Relaxed structures from a DFT study of an interstitial O2 molecule in amorphous In-Ga-Zn oxide (In:Ga:Zn = 2:1:1)

They can include metastable forms and reference structures, such as a clean host or a free molecule. Learned potentials proposed many of the starting structures, and made any amorphous part.

A periodic cell (Ga18In36O101Zn18, net moment 2 μB), relaxed in r2SCAN:
173
Lattice="13.0015 0 0 0 13.0015 0 0 0 13.0015" pbc="T T T"
O 3.178 1.707 0.032
O 0.491 0.461 0.057
Zn 7.23 2.877 0.149
O 12.084 6.365 0.09
In 2.783 3.703 0.207
O 0.743 4.18 0.286
Ga 2.177 12.672 0.397
In 9.629 12.66 0.353
O 6.605 1.01 0.548
O 7.836 6.299 0.454
In 1.126 6.425 0.571
O 11.301 11.398 0.562
Ga 7.817 8.142 0.745
In 3.86 8.621 0.744
O 9.583 8.754 0.672
O 4.39 10.643 0.741
O 5.659 4.014 0.825
O 3.148 5.632 0.947
Ga 9.233 5.207 0.956
Zn 4.73 1.365 1.106
O 5.459 7.384 1.05
O 1.878 8.317 1.122
O 11.353 3.62 1.352
O 1.144 11.284 1.371
Ga 9.997 2.434 1.465
O 8.469 3.601 1.65
O 12.137 8.693 1.714
O 3.273 0.026 1.87
Ga 0.804 9.54 1.91
In 12.533 12.669 1.861
O 10.592 0.751 2.032
O 8.907 11.498 1.973
In 10.454 9.974 2.142
O 2.442 3.312 2.317
In 0.199 3.582 2.366
O 9.999 6.011 2.409
O 7.314 8.829 2.423
Zn 6.89 0.737 2.546
O 0.989 5.716 2.679
Zn 7.265 10.72 2.68
In 4.171 11.314 2.725
O 0.409 1.407 2.784
O 5.456 2.082 2.814
Ga 2.883 5.09 2.795
Zn 2.443 1.47 2.95
In 6.185 4.067 2.879
Zn 11.338 7.31 2.892
O 4.156 9.085 3.106
In 5.684 7.578 3.156
O 6.044 12.08 3.162
O 4.628 5.617 3.432
O 11.572 11.36 3.438
O 7.318 5.666 3.69
O 0.981 9.479 3.749
In 9.68 12.53 3.733
O 8.293 1.145 3.789
O 10.066 8.675 3.829
Ga 9.141 5.4 3.9
O 9.882 3.782 4.361
O 8.166 11.104 4.55
O 3.221 1.154 4.626
Zn 5.045 1.68 4.71
O 12.901 3.468 4.657
O 2.438 4.721 4.676
In 0.933 6.35 4.708
O 11.878 6.523 4.684
Zn 8.318 9.136 4.654
O 3.482 11.362 4.684
In 12.727 1.241 4.792
Ga 12.935 10.628 4.763
O 0.702 12.325 4.758
O 10.712 0.994 4.942
In 2.84 9.395 4.894
Ga 9.282 2.164 4.988
O 5.922 3.524 5.044
O 6.58 8.046 5.079
Zn 11.433 4.569 5.336
O 2.553 7.402 5.295
Zn 6.707 11.953 5.447
In 4.37 4.882 5.482
Ga 2.435 12.721 5.481
O 9.323 6.243 5.579
Zn 7.31 6.337 5.642
In 10.677 7.996 5.839
O 5.873 0.519 6.016
O 12.067 9.557 6.028
O 10.197 11.527 6.044
O 1.184 1.406 6.25
In 1.471 3.532 6.267
O 11.263 12.044 6.316
O 1.522 10.37 6.457
O 8.858 8.848 6.573
O 8.635 2.321 6.674
Zn 6.962 3.323 6.662
O 3.573 3.358 6.726
O 0.993 5.737 6.788
O 3.93 9.079 6.775
In 5.954 8.837 6.922
O 4.8 6.212 7.016
O 7.374 5.219 7.226
O 6.751 10.751 7.214
O 11.264 4.582 7.278
In 2.871 7.02 7.341
O 3.027 12.649 7.365
In 4.947 0.73 7.835
In 9.376 5.512 7.81
O 10.741 7.158 7.945
In 12.948 10.29 7.88
In 8.942 10.368 7.924
In 3.022 10.575 7.974
O 6.407 2.346 8.248
O 0.525 2.937 8.243
In 1.303 0.865 8.273
In 12.637 6.048 8.308
O 12.701 12.454 8.278
In 8.276 1.092 8.37
O 9.385 12.313 8.413
Ga 3.764 3.631 8.509
O 2.544 5 8.787
In 6.116 6.014 8.836
O 6.141 8.059 8.825
O 10.982 10.118 8.759
O 3.442 1.811 8.909
In 11.506 3.235 8.939
O 6.461 12.84 9.035
O 10.469 1.469 9.098
O 12.958 7.997 9.074
Ga 11.072 12.687 9.115
Ga 6.299 11.02 9.18
O 2.99 7.706 9.275
O 4.58 10.429 9.321
O 9.595 4.114 9.438
Ga 11.145 8.387 9.37
O 1.468 10.366 9.353
O 5.19 4.277 9.464
O 8.078 6.29 9.741
O 7.832 10.023 9.684
Zn 1.242 3.75 9.907
O 12.557 4.823 10.047
Ga 6.385 2.931 10.102
Zn 4.662 8.517 10.092
O 1.237 1.326 10.362
O 7.975 1.778 10.372
Zn 8.081 8.121 10.41
In 3.164 5.882 10.59
In 1.467 8.681 10.595
Ga 8.713 4.933 10.829
O 10.108 8.007 10.789
O 11.623 12.655 10.938
In 3.289 1.414 10.995
Zn 9.813 1.97 11.014
O 5.088 6.559 10.997
O 5.348 1.748 11.075
O 2.791 3.774 11.111
O 11.73 2.53 11.293
O 5.922 11.396 11.327
In 6.81 0.296 11.472
Ga 12.807 1.03 11.463
O 7.154 4.106 11.468
O 1.647 6.83 11.576
O 3.555 9.205 11.632
O 12.722 9.334 11.684
Zn 7.689 10.448 11.719
Zn 12.166 11.079 11.848
O 8.527 12.106 11.764
O 3.029 12.333 11.777
Ga 4.235 10.938 11.88
O 7.211 8.693 12.096
In 11.949 4.435 12.249
O 9.86 4.848 12.251
In 11.239 8.135 12.576
In 5.884 5.772 12.753
O 9.308 1.717 12.876

A periodic cell (Ga18In36O101Zn18, net moment 2 μB), relaxed in HSE06:
173
Lattice="13.0015 0 0 0 13.0015 0 0 0 13.0015" pbc="T T T"
O 3.199 1.73 0.022
O 0.495 0.463 0.053
O 12.111 6.372 0.066
Zn 7.205 2.916 0.16
In 2.748 3.697 0.204
O 0.733 4.19 0.285
In 9.648 12.63 0.34
Ga 2.168 12.657 0.397
O 6.604 1.049 0.535
O 7.826 6.304 0.486
In 1.136 6.422 0.576
O 11.314 11.391 0.555
In 3.838 8.633 0.717
O 9.629 8.728 0.694
O 4.335 10.644 0.742
Ga 7.867 8.143 0.77
O 5.69 4.068 0.857
Ga 9.224 5.2 0.958
O 3.136 5.602 0.953
Zn 4.725 1.364 1.116
O 5.4 7.392 1.076
O 1.882 8.308 1.142
O 11.375 3.603 1.339
Ga 10.024 2.414 1.416
O 1.126 11.282 1.353
O 8.511 3.573 1.607
O 12.15 8.69 1.724
O 3.26 0.029 1.861
Ga 0.809 9.542 1.912
In 12.531 12.675 1.851
O 10.6 0.738 2.013
O 8.938 11.477 1.965
In 10.482 9.972 2.148
O 2.423 3.308 2.317
In 0.201 3.584 2.365
O 10.002 5.986 2.415
O 7.306 8.826 2.418
Zn 6.886 0.756 2.543
O 0.99 5.712 2.685
Zn 7.279 10.73 2.671
In 4.165 11.32 2.724
O 0.393 1.406 2.781
O 5.45 2.099 2.82
Ga 2.878 5.083 2.795
In 6.145 4.085 2.909
Zn 11.322 7.309 2.901
Zn 2.425 1.462 2.952
O 4.15 9.104 3.136
O 6.036 12.085 3.069
In 5.662 7.617 3.16
O 11.576 11.372 3.427
O 4.62 5.634 3.45
O 7.33 5.625 3.706
O 0.991 9.521 3.743
In 9.685 12.544 3.694
O 8.308 1.145 3.767
O 10.075 8.685 3.832
Ga 9.149 5.387 3.911
O 9.875 3.78 4.404
O 8.155 11.125 4.532
O 3.191 1.156 4.635
O 12.906 3.48 4.647
Zn 5.021 1.671 4.712
O 2.444 4.73 4.677
In 0.931 6.315 4.717
O 11.889 6.534 4.698
Zn 8.334 9.162 4.681
O 3.465 11.366 4.668
In 12.729 1.258 4.785
Ga 12.94 10.651 4.755
O 0.689 12.348 4.778
O 10.722 0.991 4.914
In 2.825 9.405 4.897
Ga 9.287 2.146 4.983
O 5.896 3.52 5.063
O 6.584 8.05 5.086
Zn 11.436 4.569 5.348
O 2.466 7.44 5.353
In 4.359 4.874 5.491
Zn 6.733 11.942 5.507
Ga 2.428 12.71 5.485
Zn 7.327 6.34 5.632
O 9.335 6.257 5.576
In 10.698 8.01 5.837
O 5.831 0.489 6.013
O 12.065 9.594 6.023
O 10.188 11.557 6.028
O 1.149 1.436 6.263
In 1.463 3.533 6.276
O 11.206 12.08 6.35
O 1.522 10.41 6.451
O 8.911 8.879 6.575
O 8.606 2.252 6.656
Zn 6.971 3.319 6.668
O 3.547 3.376 6.737
O 0.983 5.688 6.793
O 3.916 9.095 6.763
In 5.92 8.829 6.914
O 4.786 6.207 7.004
O 7.393 5.222 7.229
O 6.77 10.713 7.21
O 11.256 4.572 7.29
In 2.867 7.004 7.35
O 3.013 12.661 7.37
In 4.941 0.737 7.838
In 9.387 5.519 7.81
O 10.752 7.148 7.94
In 12.948 10.329 7.862
In 8.959 10.344 7.969
In 3.014 10.586 7.964
O 6.406 2.333 8.245
In 1.296 0.878 8.271
O 0.516 2.935 8.267
In 12.633 6.024 8.301
O 12.709 12.464 8.287
In 8.267 1.063 8.371
O 9.4 12.296 8.426
Ga 3.766 3.636 8.516
O 2.558 5.009 8.803
In 6.13 6.009 8.829
O 6.109 8.038 8.794
O 11.004 10.091 8.751
O 3.451 1.818 8.912
In 11.507 3.24 8.955
O 6.462 12.822 8.989
O 10.471 1.475 9.088
O 12.967 7.942 9.087
Ga 11.085 12.704 9.119
Ga 6.298 11.012 9.153
O 2.985 7.692 9.271
O 1.463 10.326 9.323
O 4.584 10.426 9.283
O 9.602 4.128 9.433
O 5.213 4.276 9.441
Ga 11.174 8.368 9.364
O 7.81 10.001 9.688
O 8.074 6.291 9.755
Zn 1.242 3.767 9.909
O 12.553 4.83 10.046
Ga 6.388 2.916 10.093
Zn 4.646 8.519 10.067
O 1.254 1.3 10.36
O 7.972 1.75 10.357
Zn 8.128 8.106 10.463
In 3.174 5.882 10.599
In 1.457 8.658 10.573
Ga 8.711 4.922 10.827
O 10.141 8.018 10.791
O 11.636 12.661 10.934
In 3.291 1.419 10.995
O 5.349 1.724 11.045
Zn 9.822 1.942 10.994
O 5.085 6.541 11.02
O 2.788 3.783 11.115
O 11.751 2.54 11.279
O 5.896 11.421 11.319
In 6.812 0.304 11.493
Ga 12.819 1.037 11.458
O 7.164 4.082 11.455
O 1.692 6.849 11.599
O 3.563 9.219 11.617
O 12.733 9.331 11.672
Zn 7.631 10.449 11.709
Zn 12.191 11.083 11.849
O 8.493 12.094 11.796
O 3.023 12.344 11.781
Ga 4.22 10.95 11.883
O 7.244 8.683 12.13
O 9.862 4.876 12.249
In 11.943 4.44 12.253
In 11.267 8.135 12.574
O 9.371 1.661 12.844
In 5.874 5.813 12.787

A periodic cell (Ga18In36O101Zn18, charge -1, net moment 1 μB), relaxed in r2SCAN:
173
Lattice="13.0015 0 0 0 13.0015 0 0 0 13.0015" pbc="T T T"
O 0.493 0.424 0.037
O 3.192 1.655 0.055
O 12.105 6.338 0.097
Zn 7.247 2.829 0.178
In 2.784 3.654 0.232
O 0.749 4.148 0.293
O 7.808 6.291 0.431
Ga 2.181 12.647 0.414
In 9.553 12.671 0.449
O 11.251 11.432 0.537
O 6.602 0.948 0.595
In 1.144 6.394 0.619
Ga 7.803 8.136 0.723
In 3.839 8.613 0.748
O 9.584 8.713 0.667
O 4.418 10.63 0.761
O 5.686 3.969 0.858
Ga 9.194 5.198 0.952
O 3.183 5.575 0.975
O 5.45 7.384 1.047
Zn 4.73 1.336 1.162
O 1.887 8.281 1.245
O 11.351 3.61 1.358
O 1.128 11.268 1.381
Ga 9.988 2.439 1.524
O 8.456 3.599 1.693
O 12.126 8.675 1.706
In 12.518 12.685 1.842
Ga 0.779 9.534 1.936
O 3.276 12.99 1.897
O 8.891 11.472 2.05
O 10.572 0.761 2.094
In 10.443 9.949 2.117
O 2.474 3.253 2.33
In 0.207 3.568 2.369
O 9.969 5.987 2.398
O 7.323 8.786 2.43
Zn 6.906 0.686 2.62
O 1.019 5.656 2.692
O 0.385 1.433 2.755
Ga 2.916 5.034 2.815
Zn 7.297 10.653 2.774
In 4.203 11.291 2.75
O 5.485 2.037 2.862
In 6.21 4.031 2.922
Zn 11.334 7.263 2.855
Zn 2.413 1.417 3.006
O 4.158 9.065 3.104
In 5.676 7.558 3.16
O 11.537 11.377 3.35
O 6.088 12.01 3.276
O 4.664 5.595 3.443
O 7.359 5.618 3.721
O 8.33 1.085 3.843
O 10.104 8.653 3.836
O 0.876 9.503 3.799
Ga 9.188 5.339 3.918
In 9.714 12.454 3.862
O 9.92 3.696 4.354
O 0.703 12.397 4.523
O 11.855 6.402 4.572
O 3.232 1.04 4.651
O 12.907 3.422 4.665
O 2.474 4.642 4.668
In 0.94 6.277 4.737
Zn 8.367 9.093 4.719
Ga 12.837 10.775 4.703
O 8.28 11.074 4.706
O 3.489 11.287 4.685
In 12.697 1.24 4.792
Zn 5.016 1.671 4.763
In 2.768 9.345 4.85
Ga 9.318 2.095 5.047
O 10.714 0.852 5.143
O 5.894 3.523 5.081
O 6.578 8.036 5.093
O 2.662 7.301 5.193
Zn 11.449 4.543 5.345
In 4.368 4.931 5.516
Zn 6.705 11.908 5.481
Ga 2.373 12.597 5.495
O 9.371 6.207 5.584
Zn 7.37 6.343 5.637
In 10.817 8.058 5.824
O 5.914 0.515 6.038
O 11.677 10.153 5.989
O 1.195 1.344 6.231
O 0.071 7.902 6.155
In 1.503 3.459 6.259
O 1.492 10.719 6.358
O 8.95 8.756 6.583
O 8.635 2.347 6.703
Zn 6.96 3.341 6.685
O 3.603 3.364 6.752
O 1.037 5.551 6.793
O 3.779 9.078 6.786
In 5.803 8.753 6.914
O 4.771 6.282 7.053
O 7.372 5.244 7.241
O 0.734 8.356 7.212
O 6.703 10.642 7.155
O 11.276 4.537 7.288
In 2.785 7.056 7.333
O 3.059 12.656 7.414
In 4.948 0.722 7.84
In 9.406 5.535 7.785
In 9.02 10.34 7.831
In 12.849 10.497 7.751
O 10.83 7.133 7.923
In 2.956 10.594 7.996
O 9.46 12.309 8.129
O 12.628 12.588 8.103
O 0.5 2.882 8.243
In 1.323 0.868 8.265
In 8.254 1.054 8.347
O 6.406 2.334 8.262
In 12.694 5.931 8.341
Ga 3.756 3.628 8.537
O 6.114 8.078 8.845
O 11.018 10.047 8.787
O 3.446 1.809 8.933
In 11.473 3.188 8.946
O 2.503 4.955 8.85
In 6.114 6.025 8.867
Ga 11.051 12.722 9.02
O 6.492 12.79 8.985
O 10.385 1.457 9.128
Ga 6.309 10.963 9.086
O 2.971 7.675 9.309
O 1.344 10.289 9.271
O 4.57 10.422 9.288
O 9.593 4.142 9.426
Ga 11.171 8.312 9.392
O 5.198 4.271 9.47
O 12.871 7.623 9.539
O 7.88 10.05 9.621
O 8.07 6.304 9.757
Zn 1.245 3.645 9.944
Ga 6.39 2.915 10.111
O 12.559 4.684 10.097
Zn 4.626 8.513 10.104
O 1.236 1.319 10.369
O 7.963 1.731 10.374
Zn 8.09 8.143 10.398
In 3.16 5.856 10.614
In 1.433 8.651 10.618
Ga 8.706 4.933 10.828
O 10.08 8.033 10.807
O 11.658 12.608 10.824
In 3.295 1.392 11.014
O 5.091 6.533 11.017
O 5.354 1.722 11.081
Zn 9.776 1.916 11.066
O 2.816 3.727 11.145
O 5.931 11.385 11.316
Ga 12.791 0.981 11.447
O 11.676 2.451 11.353
In 6.802 0.273 11.493
O 7.163 4.073 11.474
O 3.548 9.224 11.644
O 1.776 6.867 11.702
Zn 7.718 10.46 11.663
O 12.77 9.355 11.796
Zn 12.108 11.068 11.826
O 8.552 12.121 11.78
O 3.029 12.307 11.785
Ga 4.26 10.936 11.906
O 7.212 8.721 12.081
In 11.94 4.393 12.267
O 9.85 4.837 12.257
In 11.257 8.102 12.561
In 5.846 5.734 12.786
O 9.249 1.725 12.938

A periodic cell (Ga18In36O101Zn18, charge -1, net moment 1 μB), relaxed in HSE06:
173
Lattice="13.0015 0 0 0 13.0015 0 0 0 13.0015" pbc="T T T"
O 0.492 0.427 0.038
O 3.209 1.68 0.047
O 12.131 6.347 0.075
Zn 7.232 2.864 0.188
In 2.749 3.651 0.231
O 0.738 4.161 0.294
Ga 2.17 12.634 0.421
In 9.569 12.642 0.435
O 7.789 6.301 0.465
O 11.263 11.424 0.532
O 6.602 0.989 0.599
In 1.151 6.393 0.623
Ga 7.844 8.144 0.734
In 3.805 8.626 0.713
O 9.624 8.683 0.69
O 4.34 10.635 0.771
O 5.713 4.018 0.887
Ga 9.178 5.198 0.954
O 3.168 5.549 0.982
O 5.38 7.394 1.063
Zn 4.724 1.347 1.173
O 11.376 3.588 1.345
O 1.882 8.279 1.26
O 1.108 11.272 1.382
Ga 10.013 2.419 1.473
O 8.497 3.574 1.651
O 12.135 8.677 1.72
In 12.508 12.693 1.835
Ga 0.781 9.537 1.949
O 3.264 12.998 1.892
O 8.916 11.454 2.034
O 10.572 0.748 2.078
In 10.462 9.946 2.121
O 2.451 3.249 2.333
In 0.208 3.567 2.371
O 9.976 5.957 2.404
O 7.3 8.792 2.41
Zn 6.896 0.707 2.63
O 1.015 5.653 2.696
O 0.362 1.431 2.761
Ga 2.905 5.028 2.816
Zn 7.309 10.666 2.76
In 4.189 11.299 2.754
O 5.473 2.054 2.874
Zn 11.317 7.261 2.864
Zn 2.389 1.407 3.014
In 6.166 4.045 2.95
O 4.147 9.089 3.134
In 5.64 7.599 3.154
O 6.075 12.012 3.234
O 11.534 11.384 3.342
O 4.654 5.613 3.457
O 7.38 5.555 3.734
O 8.34 1.078 3.835
O 10.11 8.66 3.84
O 0.884 9.533 3.805
In 9.712 12.459 3.835
Ga 9.201 5.31 3.924
O 9.928 3.684 4.394
O 11.869 6.413 4.586
O 0.687 12.41 4.55
O 3.192 1.039 4.668
O 12.914 3.427 4.665
O 2.47 4.65 4.67
In 0.944 6.264 4.742
Zn 8.377 9.114 4.742
Ga 12.826 10.791 4.691
O 8.266 11.087 4.667
O 3.479 11.294 4.678
In 12.695 1.25 4.797
Zn 4.978 1.67 4.772
In 2.76 9.36 4.86
Ga 9.322 2.075 5.048
O 10.719 0.839 5.121
O 5.861 3.529 5.102
O 6.585 8.017 5.082
O 2.626 7.323 5.211
Zn 11.459 4.544 5.356
In 4.349 4.93 5.524
Zn 6.684 11.898 5.47
Ga 2.361 12.58 5.51
O 9.383 6.205 5.581
Zn 7.38 6.319 5.617
In 10.825 8.057 5.82
O 5.872 0.498 6.03
O 11.708 10.144 5.991
O 0.075 7.896 6.184
O 1.163 1.371 6.25
In 1.494 3.465 6.269
O 1.516 10.751 6.373
O 8.993 8.786 6.585
O 8.608 2.293 6.692
Zn 6.959 3.334 6.692
O 3.575 3.386 6.765
O 1.037 5.55 6.803
O 3.769 9.083 6.787
In 5.776 8.714 6.886
O 4.766 6.285 7.035
O 6.686 10.594 7.098
O 7.391 5.245 7.247
O 0.738 8.357 7.194
O 11.281 4.533 7.301
In 2.791 7.06 7.334
O 3.053 12.672 7.434
In 12.869 10.515 7.742
In 4.945 0.722 7.843
In 9.419 5.532 7.78
O 10.834 7.123 7.925
In 9.079 10.323 7.87
In 2.965 10.608 7.999
O 12.646 12.589 8.123
O 9.477 12.295 8.157
In 1.327 0.886 8.268
In 8.245 1.026 8.343
O 6.402 2.315 8.261
O 0.498 2.89 8.264
In 12.693 5.915 8.344
Ga 3.762 3.635 8.546
O 6.083 8.058 8.812
O 11.055 10.023 8.78
O 3.458 1.82 8.941
O 2.52 4.963 8.868
In 6.13 6.022 8.867
O 6.497 12.76 8.922
In 11.479 3.198 8.965
Ga 6.32 10.941 8.981
Ga 11.069 12.746 9.02
O 10.394 1.469 9.11
O 2.966 7.667 9.303
O 1.356 10.267 9.254
O 4.591 10.432 9.265
O 9.605 4.16 9.423
O 5.227 4.269 9.444
Ga 11.2 8.294 9.391
O 12.884 7.593 9.535
O 7.862 10.033 9.594
O 8.062 6.302 9.777
Zn 1.252 3.66 9.947
Ga 6.395 2.896 10.102
O 12.56 4.691 10.102
Zn 4.615 8.526 10.078
O 1.25 1.31 10.37
O 7.961 1.694 10.355
Zn 8.132 8.131 10.436
In 3.163 5.863 10.622
In 1.424 8.637 10.599
Ga 8.706 4.922 10.828
O 10.111 8.045 10.809
O 11.668 12.623 10.822
In 3.3 1.399 11.018
Zn 9.784 1.882 11.044
O 5.087 6.509 11.036
O 5.358 1.701 11.059
O 2.816 3.742 11.153
O 11.691 2.463 11.34
Ga 12.803 0.993 11.446
O 5.903 11.43 11.361
In 6.809 0.285 11.53
O 7.183 4.038 11.462
O 3.559 9.245 11.627
Zn 7.647 10.472 11.623
O 1.82 6.9 11.726
O 12.769 9.354 11.771
Zn 12.121 11.075 11.824
O 8.529 12.109 11.799
O 3.012 12.323 11.793
Ga 4.241 10.957 11.915
O 7.245 8.717 12.098
In 11.934 4.4 12.272
O 9.851 4.873 12.26
In 11.281 8.104 12.56
In 5.827 5.772 12.819
O 9.297 1.674 12.908

A periodic cell (Ga18In36O101Zn18, charge -2), relaxed in r2SCAN:
173
Lattice="13.0015 0 0 0 13.0015 0 0 0 13.0015" pbc="T T T"
O 0.588 0.219 0.026
O 9.412 1.554 -0.001
O 3.364 1.73 0.025
Zn 7.181 2.873 0.132
In 2.768 3.633 0.234
O 12.047 6.35 0.176
O 0.729 4.137 0.307
Ga 2.31 12.276 0.393
O 7.792 6.244 0.455
O 6.685 1.011 0.552
In 1.154 6.352 0.553
O 3.861 10.838 0.59
Ga 7.872 8.083 0.71
In 3.776 8.742 0.717
O 9.592 8.792 0.654
O 11.231 11.361 0.664
In 9.482 12.546 0.698
O 5.672 4.014 0.849
Ga 9.188 5.147 0.951
O 3.086 5.549 1.041
O 5.264 7.384 1.045
Zn 4.808 1.295 1.169
O 1.85 8.227 1.194
O 11.347 3.573 1.399
O 1.114 11.171 1.491
Ga 10.023 2.352 1.562
O 8.475 3.532 1.644
O 12.127 8.6 1.765
O 3.237 0.024 1.855
In 12.551 12.628 1.879
Ga 0.776 9.437 2.004
O 10.628 0.693 2.218
O 10.043 6.003 2.336
O 7.254 8.676 2.333
In 10.483 9.846 2.272
O 2.382 3.257 2.352
In 0.18 3.551 2.418
Zn 11.819 6.73 2.445
O 8.912 11.363 2.42
Zn 7.03 0.723 2.617
O 0.593 5.746 2.631
In 4.184 11.363 2.731
O 0.391 1.368 2.836
Ga 3.07 4.931 2.806
Zn 7.119 10.492 2.817
O 6.107 12.055 2.808
Zn 2.413 1.402 2.933
O 5.578 2.036 2.858
In 6.341 3.998 2.896
O 4.109 9.179 2.986
In 5.609 7.6 3.159
O 4.763 5.466 3.329
O 11.66 11.326 3.5
O 7.496 5.555 3.657
O 8.443 1.136 3.847
Ga 9.292 5.354 3.873
O 0.944 9.379 3.85
O 9.909 8.792 3.97
In 9.843 12.47 4.081
O 10.053 3.723 4.323
O 3.344 1.108 4.536
O 2.492 4.848 4.588
In 1.012 6.427 4.639
O 11.951 6.501 4.646
O 12.98 3.457 4.717
O 3.487 11.373 4.697
Zn 5.12 1.721 4.794
Zn 8.482 9.659 4.822
O 6.586 9.943 4.816
Ga 12.951 10.637 4.823
In 12.8 1.221 4.888
In 2.874 9.428 4.898
O 0.764 12.307 4.881
Ga 9.403 2.159 5.064
O 5.961 3.548 5.089
O 5.745 7.2 5.225
O 2.692 7.411 5.203
O 10.824 0.959 5.257
Zn 11.518 4.594 5.38
In 4.522 5.11 5.457
O 9.435 6.19 5.541
Ga 2.521 12.788 5.504
Zn 7.423 6.332 5.588
O 8.786 11.479 5.614
In 10.798 7.947 5.689
Zn 6.719 11.755 5.694
O 5.876 0.425 6.059
O 11.863 9.758 6.056
O 1.38 1.438 6.211
In 1.533 3.605 6.269
O 1.478 10.182 6.501
O 3.605 3.421 6.586
O 8.973 8.832 6.626
O 8.716 2.408 6.72
Zn 7.011 3.358 6.696
In 5.99 8.803 6.71
O 1.037 5.86 6.766
O 3.927 9.099 6.834
O 7.993 7.848 7.099
O 11.283 4.673 7.292
O 7.343 5.219 7.257
In 2.856 7.144 7.3
O 4.499 5.883 7.381
O 6.719 10.666 7.439
O 3.044 12.606 7.391
In 9.332 5.664 7.796
In 8.927 10.589 7.829
In 5.02 0.692 7.918
O 10.79 7.216 7.872
In 12.882 10.365 7.874
In 2.98 10.56 8.02
O 0.427 2.898 8.138
O 12.695 12.534 8.079
In 1.349 0.902 8.236
O 6.493 2.311 8.274
In 12.682 6.046 8.339
In 8.355 1.163 8.416
Ga 3.823 3.742 8.362
O 9.485 12.431 8.403
O 3.483 1.862 8.849
O 2.377 4.811 8.829
O 5.917 8.103 8.8
O 10.941 10.161 8.761
In 11.449 3.294 8.894
In 6.088 6.05 8.868
O 12.912 7.978 9.148
O 6.52 12.782 9.131
Ga 11.167 12.763 9.074
O 10.516 1.523 9.2
O 2.853 7.665 9.283
Ga 11.096 8.415 9.313
Ga 6.299 10.935 9.284
O 9.569 4.209 9.374
O 1.394 10.386 9.37
O 5.205 4.236 9.474
O 4.467 10.585 9.511
O 7.928 10.036 9.719
O 8.024 6.318 9.797
Zn 1.198 3.581 9.911
Ga 6.402 2.912 10.115
O 12.542 4.765 10.074
Zn 4.562 8.418 10.103
O 1.246 1.432 10.335
Zn 8.103 8.155 10.36
O 8.053 1.752 10.453
In 3.071 5.799 10.537
In 1.395 8.67 10.608
Ga 8.696 4.923 10.819
O 10.137 7.973 10.774
O 11.749 12.631 10.865
In 3.328 1.465 10.983
O 5.399 1.674 11.031
O 4.978 6.499 11.02
Zn 9.9 1.81 11.156
O 2.769 3.748 11.171
O 11.778 2.452 11.444
O 5.957 11.326 11.432
In 6.865 0.241 11.496
Ga 12.897 0.982 11.513
O 7.156 4.08 11.47
Ga 4.148 10.943 11.54
O 1.604 6.795 11.581
O 3.48 9.168 11.586
O 2.979 12.371 11.616
O 12.738 9.375 11.782
Zn 7.73 10.383 11.773
Zn 12.134 11.125 11.956
O 8.546 12.032 11.982
O 7.213 8.62 12.083
O 9.848 4.809 12.248
In 11.933 4.388 12.281
In 11.243 8.145 12.568
In 5.799 5.788 12.794
